Relaxed surfaces of HfZr3O8 (P1)

Miller indices refer to the conventional cell with roughly a = 5.1 Å, b = 5.1 Å, c = 5.3 Å, alpha = 89.9°, beta = 90.0°, gamma = 89.8°. A slab's termination, or an adsorbate's site, needn't be the most stable one. Unless it was free, the lattice is the bulk crystal's, which may come from another functional.

A (11-1) slab (8 Hf, 64 O and 24 Zr atoms), relaxed in r2SCAN+rVV10 with the first 40 atoms held:
96
Lattice="7.2944 0 0 -0.326 12.4896 0 0 0 26.842" pbc="T T F"
O 3.824 1.287 11.24
O 0.014 7.532 11.24
O 5.297 5.134 11.317
O 1.487 11.379 11.317
O 0.038 2.258 11.657
O 3.522 8.503 11.657
Zr 1.853 1.004 12.077
Zr 5.337 7.249 12.077
Zr 5.616 1.074 12.178
Zr 1.805 7.319 12.178
Hf 6.998 4.255 12.26
Hf 3.188 10.5 12.26
Zr 3.476 4.331 12.358
O 1.507 5.182 12.359
Zr 6.96 10.576 12.358
O 4.992 11.427 12.359
O 5.17 3.157 12.902
O 1.36 9.401 12.902
O 0.176 0.114 13.035
O 3.66 6.359 13.035
O 2.43 2.627 13.16
O 5.915 8.871 13.16
O 6.427 5.952 13.421
O 2.617 12.197 13.421
O 0.028 3.41 14.2
O 3.512 9.655 14.2
O 5.311 1.013 14.277
O 1.501 7.257 14.277
O 3.536 4.382 14.617
O -0.274 10.627 14.617
Zr 5.351 3.128 15.038
Zr 1.541 9.373 15.038
Zr 1.819 3.198 15.138
Zr 5.304 9.443 15.138
Hf 7.012 0.134 15.22
Hf 3.202 6.379 15.22
Zr 3.49 0.21 15.319
O 1.521 1.061 15.319
Zr 6.975 6.455 15.319
O 5.006 7.306 15.319
O 2.687 7.087 7.958
O 3.96 4.83 8.349
O 1.732 3.007 8.359
O 5.259 9.255 8.373
O -0.042 11.58 8.366
O -0.091 6.397 8.518
O 3.763 0.134 8.561
Zr 2.089 5.345 8.878
O 5.478 2.847 9.039
O 1.449 9.284 9.143
Zr 5.374 11.318 9.164
Hf 3.468 2.178 9.284
Zr 5.665 5.2 9.274
Zr 3.399 8.321 9.286
Hf 6.893 8.333 9.278
Zr 1.776 11.477 9.256
Zr 0.108 2.315 9.499
O 5.135 7.215 9.938
O 1.694 1.024 9.971
O 0.16 4.299 10.098
O 3.578 10.5 10.065
O 6.253 0.476 10.246
O 2.517 6.585 10.378
O 2.967 3.717 10.529
O 6.393 10.02 10.517
O 1.324 5.223 15.845
O 4.902 11.536 15.902
O -0.157 8.481 16.003
O 3.781 2.177 16.075
O 5.813 4.789 16.145
O 1.986 11.013 16.111
O 6.573 2.01 16.332
O 2.627 8.105 16.363
O 3.463 5.658 17.143
O 4.952 9.337 17.188
O -0.261 12.136 17.281
O 1.806 3.135 17.357
O 3.486 0.084 17.512
O 7.1 6.482 17.604
Zr 1.45 5.257 17.968
Zr 5.252 5.288 18.094
Hf 6.555 8.535 18.123
Zr 1.544 11.377 18.098
Zr 5.03 11.448 18.097
Hf 3.38 2.031 18.161
Zr 7.225 1.992 18.225
Zr 3.121 8.353 18.29
O 1.178 9.328 18.251
O 7.062 4.018 18.683
O 5.482 1.058 18.763
O 4.222 3.702 18.829
O 5.004 7.289 18.851
O 3.327 10.421 18.889
O 1.669 1.072 18.983
O 2.097 6.78 19.074
O 6.249 10.289 19.151

A (11-1) slab (4 Hf, 32 O and 12 Zr atoms), relaxed in r2SCAN+rVV10 with the first 21 atoms held:
48
Lattice="7.151 0 0 -3.5541 6.37 0 0 0 26.0628" pbc="T T F"
O 5.165 3.282 10.878
Zr -1.775 5.479 11.298
Zr -0.115 2.36 11.399
Hf 3.585 2.018 11.481
O 1.896 3.141 11.58
Zr 1.68 5.275 11.579
O 5.434 0.957 12.123
O -0.18 4.448 12.256
O 3.678 5.192 12.38
O 2.381 0.692 12.642
O 4.164 2.712 13.421
O 0.087 2.124 13.498
O 1.606 5.303 13.838
Zr 5.371 1.129 14.258
Hf 0.026 4.038 14.441
Zr 3.477 4.38 14.359
Zr 1.675 0.926 14.54
O -1.663 5.161 14.54
O 1.875 2.977 15.083
O 6.966 0.098 15.216
O 3.673 0.843 15.341
O 0.671 5.045 7.462
O 3.714 4.391 7.56
O 1.681 1.15 7.698
O 5.507 1.212 8.133
Zr 1.788 3.609 8.331
Zr 3.458 0.278 8.427
Hf 0.1 0.013 8.483
Zr 5.151 3.259 8.714
O -1.677 5.287 9.137
O 3.383 2.375 9.268
O 0.064 3.113 9.301
O 2.388 5.092 9.615
O 0.541 0.68 10.346
O 3.679 0.098 10.442
O -1.227 2.7 15.507
O 3.749 4.161 16.349
O 0.521 4.728 16.305
O 1.618 0.935 16.746
Zr 3.475 0.102 17.323
O 5.513 0.774 17.413
Zr 1.822 3.206 17.381
Hf 3.654 5.927 17.375
Zr 5.405 2.947 17.501
O 3.532 2.13 18.075
O -1.646 5.131 18.076
O 0.079 2.737 18.233
O 2.41 4.761 18.445

A (111) slab (8 Hf, 64 O and 24 Zr atoms), relaxed in r2SCAN+rVV10 with the first 40 atoms held:
96
Lattice="7.2929 0 0 0.3038 12.478 0 0 0 26.8555" pbc="T T F"
O 5.639 0.419 11.262
O 4.143 4.277 11.319
O 2.144 6.658 11.262
O 0.648 10.516 11.319
O 2.105 1.38 11.652
O 5.904 7.619 11.652
Hf 0.3 0.133 12.071
Hf 4.099 6.372 12.071
Zr 3.828 0.213 12.175
Zr 0.333 6.452 12.175
Zr 2.433 3.391 12.261
Zr 6.231 9.63 12.261
Zr 5.961 3.46 12.36
O 0.633 4.329 12.391
Zr 2.467 9.699 12.36
O 4.431 10.568 12.391
O 4.28 2.286 12.909
O 0.786 8.525 12.909
O 5.765 5.494 13.027
O 2.27 11.733 13.027
O 7.047 1.763 13.153
O 3.552 8.002 13.153
O 3.029 5.109 13.428
O 6.827 11.348 13.428
O 2.141 2.539 14.226
O 5.94 8.778 14.226
O 4.14 0.158 14.282
O 0.645 6.397 14.282
O 5.901 3.5 14.616
O 2.406 9.739 14.616
Hf 4.096 2.254 15.035
Hf 0.601 8.493 15.035
Zr 0.331 2.333 15.138
Zr 4.129 8.572 15.138
Zr 6.228 5.512 15.225
Zr 2.734 11.751 15.225
Zr 2.464 5.58 15.323
Zr 6.262 11.819 15.323
O 0.63 0.211 15.355
O 4.428 6.45 15.355
O 3.261 12.429 7.973
O 4.239 8.411 8.348
O 0.378 2.147 8.364
O 5.669 4.456 8.372
O 2.015 10.154 8.381
O 6.02 11.734 8.511
O 2.177 5.508 8.552
Hf 3.882 10.701 8.904
O 0.445 8.244 9.045
O 4.168 2.176 9.167
Hf 0.249 4.199 9.182
Zr 2.235 1.196 9.282
Zr 6.031 1.22 9.254
Zr 3.845 4.372 9.253
Zr 2.478 7.582 9.257
Zr 0.289 10.557 9.272
Zr 5.831 7.688 9.504
O 0.506 0.094 9.932
O 4.256 6.4 9.964
O 2.035 3.398 10.058
O 5.77 9.683 10.095
O 7.014 5.851 10.236
O 3.441 11.935 10.384
O 6.55 2.932 10.513
O 3.018 9.095 10.535
O 4.634 10.586 15.847
O 0.741 4.417 15.902
O 5.778 1.373 15.993
O 3.664 3.902 16.105
O 2.174 7.557 16.056
O 7.456 10.156 16.129
O 3.024 1.015 16.373
O 6.702 7.397 16.357
O 0.683 2.246 17.193
O 2.512 11.008 17.165
O 5.918 4.992 17.292
O 4.144 8.532 17.373
O 2.45 5.457 17.513
O 6.154 11.828 17.587
Hf 4.529 10.622 17.948
Hf 0.612 4.328 18.083
Zr 4.083 4.271 18.096
Zr 0.696 10.662 18.081
Zr 6.378 1.443 18.163
Zr 2.574 7.41 18.175
Zr 6.045 7.361 18.244
Zr 2.536 1.234 18.302
O 4.455 2.237 18.273
O 6.164 9.403 18.691
O 0.449 6.379 18.795
O 1.675 9.048 18.835
O 0.662 0.164 18.851
O 2.304 3.321 18.886
O 4.308 6.424 18.971
O 3.89 12.153 19.061
O 6.702 3.178 19.18

A (-111) slab (8 Hf, 64 O and 24 Zr atoms), relaxed in r2SCAN+rVV10 with the first 40 atoms held:
96
Lattice="7.2944 0 0 0.2697 12.4977 0 0 0 26.8343" pbc="T T F"
Zr 5.635 1.144 11.534
O 0.312 2.028 11.534
Zr 2.123 7.393 11.534
O 4.094 8.277 11.534
Zr 2.103 1.072 11.633
Zr 5.885 7.32 11.633
Hf 7.282 4.137 11.714
Hf 3.769 10.386 11.714
Zr 3.76 4.068 11.817
Zr 0.248 10.317 11.817
O 5.581 5.311 12.245
O 2.068 11.56 12.245
O 3.82 1.944 12.588
O 1.791 4.34 12.624
O 0.308 8.192 12.588
O 5.573 10.588 12.624
O 6.212 0.637 13.417
O 2.7 6.886 13.417
O 6.711 3.579 13.694
O 3.198 9.828 13.694
O 1.658 1.051 13.837
O 5.44 7.3 13.837
O 3.944 4.075 13.955
O 0.431 10.324 13.955
Zr 5.621 5.267 14.492
O 0.298 6.151 14.493
Zr 2.109 11.516 14.492
O 4.08 12.4 14.493
Zr 2.089 5.194 14.591
Zr 5.871 11.443 14.591
Hf 3.485 2.01 14.673
Hf 7.268 8.259 14.673
Zr 7.258 1.941 14.776
Zr 3.746 8.19 14.776
O 1.785 3.185 15.204
O 5.567 9.434 15.204
O 3.806 6.066 15.547
O 0.293 12.315 15.547
O 5.289 2.213 15.583
O 1.777 8.462 15.583
O 2.934 11.187 7.643
O 7.063 7.75 7.796
O 0.18 1.967 7.89
O 4.887 4.649 8.034
O 4.14 8.194 8.018
O 5.79 11.383 7.974
O 3.636 1.981 8.057
O 2.081 4.966 8.174
Zr 1.919 2.927 8.614
Zr 6 9.308 8.556
O 0.65 10.331 8.604
Zr 5.741 2.981 8.68
Zr 2.55 9.484 8.702
Hf 3.858 6.233 8.783
Zr 4.058 12.383 8.752
Hf 7.512 12.354 8.786
Zr 0.383 6.197 8.894
O 2.034 7.4 9.269
O 5.624 1.03 9.355
O 1.789 0.54 9.544
O 7.339 4.071 9.5
O 5.663 6.583 9.697
O 4.151 10.284 9.674
O 2.591 2.932 10.493
O 6.495 9.049 10.472
O 3.33 5.738 10.714
O 5.362 3.127 10.804
O 7.114 11.982 10.751
O 1.959 9.422 10.868
O 0.502 6.142 11.013
O 4.184 12.458 10.964
O 6.159 4.641 16.308
O 2.697 10.965 16.326
O 6.598 7.54 16.478
O 2.89 1.434 16.615
O 1.642 5.244 16.761
O 5.492 11.445 16.8
O 0.129 1.944 16.885
O 3.955 8.132 16.92
Zr 1.699 3.256 17.355
Zr 5.632 3.126 17.587
Hf 3.424 6.135 17.562
Zr 2.176 9.27 17.598
Zr 5.679 9.264 17.565
Hf 7.274 12.422 17.576
O 0.321 10.258 17.705
Zr 3.677 12.273 17.685
O 3.604 3.827 17.826
Zr 7.01 6.298 17.978
O 5.365 1.059 18.295
O 1.901 7.31 18.345
O 1.537 0.02 18.464
O 7.376 3.945 18.501
O 5.143 5.773 18.473
O 3.815 10.185 18.481
O 6.414 8.041 18.895

A (001) slab (2 Hf, 16 O and 6 Zr atoms), relaxed in r2SCAN+rVV10 with the first 9 atoms held:
24
Lattice="5.051 0 0 0.0123 5.0743 0 0 0 25.3375" pbc="T T F"
O 1.005 1.811 10.672
Hf 5.061 5.069 11.191
Zr 2.706 2.532 11.521
O 1.708 4.374 12.064
O 4.088 1.267 12.576
O 4.089 3.814 12.762
O 1.729 1.845 13.307
Zr 2.713 5.069 13.827
Zr 0.013 2.534 14.153
O 3.826 3.788 7.66
O 1.377 1.464 7.9
Zr 2.65 5.062 8.612
Zr 0.022 2.614 8.804
O 1.068 4.228 9.455
O 3.734 1.267 9.768
O 3.716 3.827 10.244
O 1.071 4.28 14.727
O 3.751 1.257 15.1
O 3.764 3.789 15.599
O 1.108 1.626 15.904
Hf 0.031 0.053 16.538
Zr 2.651 2.512 16.757
O 1.364 3.959 17.464
O 3.839 1.214 17.675
